Relaxed crystal structures

CoO(OH) (Pmn21), no spin, relaxed in r2SCAN+rVV10:
{"group": "Pmn2_1", "cell": {"a": 2.833, "b": 4.628, "c": 4.13}, "sites": [["Co", "2a", 0, 0.2429, 0], ["O", "2a", 0, 0.6029, 0.2405], ["O", "2a", 0, 0.8977, 0.7563], ["H", "2a", 0, 0.7351, 0.0265]]}

RhO(OH) (P212121), relaxed in r2SCAN+rVV10:
{"group": "P2_12_12_1", "cell": {"a": 4.922, "b": 4.271, "c": 6.18}, "sites": [["Rh", "4a", 0.2483, 0.9984, 0.875], ["O", "4a", 0.6124, 0.2313, 0.875], ["O", "4a", 0.8876, 0.7679, 0.875], ["H", "4a", 0.7427, 0.0148, 0.8752]]}

IrO(OH) (R3m), relaxed in r2SCAN+rVV10:
{"group": "R3m", "cell": {"a": 3.214, "c": 12.604}, "sites": [["Ir", "3a", 0, 0, 0], ["O", "3a", 0, 0, 0.4049], ["O", "3a", 0, 0, 0.5961], ["H", "3a", 0, 0, 0.4923]]}

CoO(OH) (P21/c), relaxed in r2SCAN+rVV10:
{"group": "P2_1/c", "cell": {"a": 5.669, "b": 4.625, "c": 5.005, "beta": 124.52}, "sites": [["Co", "4e", 0.2455, 0.9966, 0.9964], ["O", "4e", 0.3703, 0.3513, 0.2406], ["O", "4e", 0.1291, 0.6454, 0.7577], ["H", "4e", 0.2635, 0.4862, 0.025]]}

CoO(OH) (Pmn21), relaxed in r2SCAN+rVV10:
{"group": "Pmn2_1", "cell": {"a": 2.832, "b": 9.25, "c": 4.117}, "sites": [["Co", "2a", 0, 0.1268, 0.996], ["Co", "2a", 0, 0.6237, 0.0023], ["O", "2a", 0, 0.3024, 0.2393], ["O", "2a", 0, 0.4483, 0.7594], ["O", "2a", 0, 0.8012, 0.2398], ["O", "2a", 0, 0.948, 0.7583], ["H", "2a", 0, 0.3717, 0.0165], ["H", "2a", 0, 0.8796, 0.978]]}

RhO(OH) (Pmn21), relaxed in r2SCAN+rVV10:
{"group": "Pmn2_1", "cell": {"a": 3.088, "b": 9.847, "c": 4.282}, "sites": [["Rh", "2a", 0, 0.127, 0.996], ["Rh", "2a", 0, 0.6236, 0.0025], ["O", "2a", 0, 0.3066, 0.2311], ["O", "2a", 0, 0.4441, 0.7673], ["O", "2a", 0, 0.8051, 0.2322], ["O", "2a", 0, 0.9443, 0.7665], ["H", "2a", 0, 0.371, 0.0195], ["H", "2a", 0, 0.8807, 0.9747]]}

RhO(OH) (Pmn21), relaxed in r2SCAN:
{"group": "Pmn2_1", "cell": {"a": 3.095, "b": 9.871, "c": 4.303}, "sites": [["Rh", "2a", 0, 0.1274, 0.996], ["Rh", "2a", 0, 0.6232, 0.0038], ["O", "2a", 0, 0.3068, 0.232], ["O", "2a", 0, 0.4441, 0.7679], ["O", "2a", 0, 0.805, 0.2333], ["O", "2a", 0, 0.9443, 0.7666], ["H", "2a", 0, 0.3703, 0.0241], ["H", "2a", 0, 0.8816, 0.9712]]}
